Relaxed structures: I-42d SiO2(100) on R-3c IrF3(10-14)

1 cell of SiO2(100) on 1 of IrF3(10-14), with [010] along [1-210]; the film is strained by +0.1% and −0.8% in the plane and +0.0% along its normal. The learned potential PET-MAD placed the film on the substrate, for up to three pairs of terminations. DFT then relaxed up to 6 Å on each side of the interface, with the rest of the substrate held and the rest of the film rigid, and the same atoms of each slab alone.

The interface (42 F, 14 Ir, 32 O and 16 Si atoms), relaxed in r2SCAN+rVV10:
104
Lattice="4.8882 0 0 0 7.2403 0 0 0 51.84" pbc="T T F"
F 0.824 5.048 6.683
F 3.458 6.458 7.377
F 3.98 3.789 8.244
F 0.859 0.142 8.281
Ir 4.85 1.953 8.33
Ir 4.877 5.587 8.293
F 3.122 1.358 9.111
F 1.615 4.792 9.234
F 0.802 2.412 10.094
F 4.02 6.077 10.085
Ir 2.428 1.655 10.983
F 3.307 3.461 10.993
Ir 2.432 5.265 10.996
F 1.56 7.078 10.987
F 4.084 0.905 11.859
F 0.795 4.486 11.868
F 1.655 2.024 12.808
F 3.234 5.644 12.808
Ir 0 1.28 13.664
F 4.023 3.09 13.664
Ir 0 4.9 13.664
F 0.865 6.71 13.664
F 3.234 0.536 14.521
F 1.655 4.156 14.521
F 0.789 1.704 15.459
F 4.099 5.324 15.459
Ir 2.444 0.96 16.316
F 3.309 2.77 16.316
Ir 2.444 4.58 16.316
F 1.579 6.39 16.316
F 4.099 0.216 17.172
F 0.789 3.836 17.172
F 1.655 1.384 18.11
F 3.234 5.004 18.11
Ir 0 0.64 18.967
F 4.023 2.45 18.967
Ir 0 4.26 18.967
F 0.865 6.07 18.967
F 1.655 3.516 19.823
F 3.234 7.136 19.823
F 0.794 1.054 20.765
F 4.085 4.66 20.761
Ir 2.436 0.292 21.623
F 3.296 2.104 21.593
Ir 2.43 3.915 21.632
F 1.564 5.725 21.663
F 0.754 3.232 22.497
F 4.091 6.738 22.479
F 1.578 0.72 23.377
F 3.209 4.317 23.451
F 3.901 1.762 24.214
Ir 4.8 3.559 24.342
Ir 4.785 7.198 24.288
F 0.767 5.381 24.462
O 3.238 6.507 25.378
F 1.504 2.689 25.526
F 4 3.72 26.108
O 0.323 0.522 26.294
Si 1.331 1.712 26.806
Si 3.7 7.127 26.762
O 2.749 1.121 27.234
O 0.659 2.445 28.043
O 4.004 6.223 28.049
O 2.15 4.486 28.713
Si 1.027 3.465 29.244
Si 3.446 5.286 29.232
O 4.595 4.26 29.708
O 1.606 2.623 30.493
O 3.001 6.196 30.49
O 4.757 0.779 31.161
Si 1.088 1.687 31.703
Si 3.532 7.118 31.702
O 2.312 0.785 32.239
O 0.55 2.591 32.924
O 4.069 6.213 32.924
O 2.311 4.401 33.608
Si 1.088 3.498 34.145
Si 3.532 5.307 34.145
O 4.756 4.405 34.681
O 1.625 2.593 35.366
O 2.994 6.212 35.367
O 4.755 0.781 36.051
Si 1.088 1.687 36.588
Si 3.532 7.118 36.587
O 2.312 0.785 37.124
O 0.55 2.591 37.81
O 4.069 6.213 37.809
O 2.311 4.401 38.493
Si 1.088 3.498 39.03
Si 3.532 5.307 39.031
O 4.756 4.405 39.566
O 1.623 2.592 40.257
O 2.998 6.206 40.264
O 4.667 0.884 40.968
Si 1.04 1.742 41.503
Si 3.477 7.168 41.46
O 2.216 0.749 42.017
O 0.542 2.722 42.685
O 4.125 6.237 42.662
O 2.39 4.388 43.36
Si 3.842 4.927 43.493
Si 1.274 3.294 44.077
O 0.062 4.425 44.47
O 1.871 2.378 45.121

The strained slab of I-42d SiO2(100) alone (32 O and 16 Si atoms), relaxed in r2SCAN+rVV10:
48
Lattice="4.8882 0 0 0 7.2403 0 0 0 33.6" pbc="T T F"
O 2.749 5.947 7.136
O 4.651 0.733 7.686
Si 3.394 6.911 8.109
Si 0.864 1.339 8.601
O 2.332 0.861 8.756
O 0.516 2.599 9.489
O 4.068 6.361 9.537
O 2.39 4.364 10.159
Si 1.134 3.53 10.7
Si 3.569 5.347 10.675
O 4.825 4.471 11.205
O 1.616 2.571 11.905
O 2.986 6.176 11.939
O 4.76 0.763 12.595
Si 1.093 1.669 13.139
Si 3.537 7.1 13.138
O 2.316 0.767 13.675
O 0.554 2.574 14.36
O 4.074 6.195 14.36
O 2.316 4.383 15.044
Si 1.093 3.48 15.581
Si 3.537 5.289 15.581
O 4.761 4.387 16.117
O 1.629 2.575 16.802
O 2.999 6.194 16.803
O 4.76 0.763 17.487
Si 1.093 1.669 18.024
Si 3.537 7.1 18.023
O 2.316 0.767 18.56
O 0.554 2.574 19.246
O 4.074 6.195 19.245
O 2.316 4.383 19.929
Si 1.093 3.48 20.466
Si 3.537 5.289 20.467
O 4.761 4.387 21.002
O 1.628 2.574 21.693
O 3.003 6.188 21.7
O 4.672 0.866 22.404
Si 1.045 1.724 22.939
Si 3.482 7.15 22.896
O 2.22 0.731 23.453
O 0.547 2.704 24.121
O 4.13 6.22 24.098
O 2.395 4.37 24.796
Si 3.847 4.909 24.929
Si 1.278 3.276 25.513
O 0.067 4.407 25.906
O 1.875 2.36 26.557

The interface (42 F, 14 Ir, 32 O and 16 Si atoms), relaxed in r2SCAN+rVV10:
104
Lattice="4.8882 0 0 0 7.2403 0 0 0 51.2" pbc="T T F"
F 3.616 6.505 6.544
F 1.271 2.891 6.551
F 0.888 0.326 7.675
F 3.998 3.947 7.671
Ir 0.012 2.15 7.768
Ir 4.872 5.771 7.766
F 3.28 1.281 8.697
F 1.603 4.903 8.7
F 0.76 2.381 9.596
F 4.125 6.006 9.594
Ir 2.437 1.646 10.471
F 3.308 3.455 10.46
Ir 2.449 5.267 10.472
F 1.577 7.075 10.456
F 4.084 0.902 11.351
F 0.804 4.521 11.35
F 1.655 2.024 12.298
F 3.234 5.644 12.298
Ir 0 1.28 13.154
F 4.023 3.09 13.154
Ir 0 4.9 13.154
F 0.865 6.71 13.154
F 3.234 0.536 14.011
F 1.655 4.156 14.011
F 0.789 1.704 14.949
F 4.099 5.324 14.949
Ir 2.444 0.96 15.805
F 3.309 2.77 15.805
Ir 2.444 4.58 15.805
F 1.579 6.39 15.805
F 4.099 0.216 16.662
F 0.789 3.836 16.662
F 1.655 1.384 17.6
F 3.234 5.004 17.6
Ir 0 0.64 18.457
F 4.023 2.45 18.457
Ir 0 4.26 18.457
F 0.865 6.07 18.457
F 1.655 3.516 19.313
F 3.234 7.136 19.313
F 0.783 1.062 20.25
F 4.092 4.63 20.265
F 1.614 5.684 21.03
Ir 2.44 0.281 21.108
Ir 2.465 3.861 21.132
F 3.327 2.071 21.189
F 4.147 6.87 21.853
F 0.844 3.043 22.061
F 1.688 0.655 22.933
F 3.31 4.127 22.962
F 0.86 5.283 23.459
Ir 4.885 7.056 23.745
Ir 0.087 3.498 23.857
F 4.147 1.666 24.168
F 3.291 6.302 24.559
F 1.946 2.941 24.967
O 0.676 6.814 25.566
O 4.165 4.173 25.743
Si 2.681 3.617 26.27
Si 0.258 5.511 26.351
O 1.629 4.698 26.761
O 2.913 2.505 27.394
O 4.391 5.904 27.724
O 1.073 0.819 28.215
Si 2.364 1.66 28.681
Si 4.827 7.058 28.778
O 3.532 0.679 29.196
O 1.951 2.619 29.916
O 0.557 6.285 30.05
O 3.685 4.389 30.654
Si 2.459 3.482 31.194
Si 0.015 5.292 31.193
O 1.235 4.385 31.729
O 2.997 2.578 32.415
O 4.366 6.197 32.415
O 1.236 0.769 33.099
Si 2.459 1.672 33.636
Si 0.015 7.103 33.636
O 3.679 0.765 34.172
O 1.922 2.577 34.857
O 0.553 6.198 34.858
O 3.68 4.389 35.541
Si 2.459 3.482 36.079
Si 0.015 5.292 36.078
O 1.235 4.385 36.615
O 2.997 2.578 37.3
O 4.366 6.197 37.3
O 1.236 0.769 37.984
Si 2.459 1.672 38.521
Si 0.015 7.103 38.522
O 3.679 0.765 39.057
O 1.923 2.578 39.748
O 0.549 6.204 39.755
O 3.768 4.286 40.458
Si 2.507 3.428 40.994
Si 0.07 5.242 40.951
O 1.331 4.42 41.508
O 3.005 2.447 42.176
O 4.31 6.172 42.153
O 1.157 0.781 42.851
Si 4.593 0.243 42.984
Si 2.273 1.876 43.568
O 3.485 0.744 43.961
O 1.676 2.792 44.612

The interface (42 F, 14 Ir, 32 O and 16 Si atoms), relaxed in r2SCAN+rVV10:
104
Lattice="4.8882 0 0 0 7.2403 0 0 0 53.76" pbc="T T F"
F 4.47 1.744 7.254
F 0.384 5.361 7.25
F 0.892 0.145 9.027
F 3.981 3.764 9.036
Ir 4.884 1.946 9.074
Ir 4.88 5.565 9.075
F 3.294 1.272 10.08
F 1.597 4.901 10.08
F 0.8 2.373 10.954
F 4.088 5.992 10.956
Ir 2.45 1.666 11.865
F 3.306 3.479 11.853
Ir 2.436 5.286 11.866
F 1.58 7.099 11.851
F 4.091 0.898 12.735
F 0.796 4.516 12.735
F 1.655 2.024 13.679
F 3.234 5.644 13.679
Ir 0 1.28 14.535
F 4.023 3.09 14.535
Ir 0 4.9 14.535
F 0.865 6.71 14.535
F 3.234 0.536 15.392
F 1.655 4.156 15.392
F 0.789 1.704 16.33
F 4.099 5.324 16.33
Ir 2.444 0.96 17.187
F 3.309 2.77 17.187
Ir 2.444 4.58 17.187
F 1.579 6.39 17.187
F 4.099 0.216 18.043
F 0.789 3.836 18.043
F 1.655 1.384 18.982
F 3.234 5.004 18.982
Ir 0 0.64 19.838
F 4.023 2.45 19.838
Ir 0 4.26 19.838
F 0.865 6.07 19.838
F 1.655 3.516 20.695
F 3.234 7.136 20.695
F 0.799 1.045 21.627
F 4.078 4.652 21.634
Ir 2.434 0.284 22.494
F 3.297 2.089 22.517
Ir 2.43 3.894 22.513
F 1.576 5.709 22.497
F 4.168 6.898 23.309
F 0.793 3.176 23.438
F 1.497 0.688 24.215
F 3.24 4.27 24.314
F 0.826 5.315 25.196
Ir 4.82 7.105 25.228
F 3.936 1.698 25.329
Ir 4.805 3.536 25.284
F 1.438 2.998 26.637
F 3.914 3.844 26.975
O 4.564 6.72 27.031
O 2.531 1.033 27.718
Si 1.544 2.228 28.072
Si 3.956 0.455 28.177
O 0.106 1.66 28.487
O 2.128 3.157 29.23
O 3.675 6.834 29.5
O 0.701 5.122 30.078
Si 1.809 4.055 30.539
Si 4.277 5.865 30.624
O 3.153 4.787 31.049
O 1.24 3.177 31.775
O 4.728 6.764 31.882
O 2.962 1.389 32.504
Si 4.184 0.49 33.042
Si 1.739 2.3 33.043
O 0.516 1.397 33.578
O 2.277 3.204 34.264
O 3.647 6.825 34.264
O 0.516 5.014 34.948
Si 1.739 4.11 35.484
Si 4.184 5.92 35.485
O 2.96 5.017 36.021
O 1.202 3.205 36.706
O 4.722 6.824 36.707
O 2.96 1.394 37.39
Si 4.184 0.49 37.927
Si 1.739 2.3 37.928
O 0.516 1.397 38.464
O 2.277 3.204 39.149
O 3.647 6.825 39.149
O 0.516 5.014 39.833
Si 1.739 4.11 40.37
Si 4.184 5.92 40.37
O 2.96 5.017 40.906
O 1.204 3.205 41.597
O 4.717 6.819 41.604
O 3.048 1.496 42.307
Si 4.238 0.541 42.8
Si 1.787 2.354 42.843
O 0.612 1.362 43.357
O 2.285 3.335 44.025
O 3.59 6.85 44.002
O 0.437 5.001 44.7
Si 3.873 5.539 44.833
Si 1.554 3.907 45.416
O 2.765 5.038 45.81
O 0.956 2.99 46.461
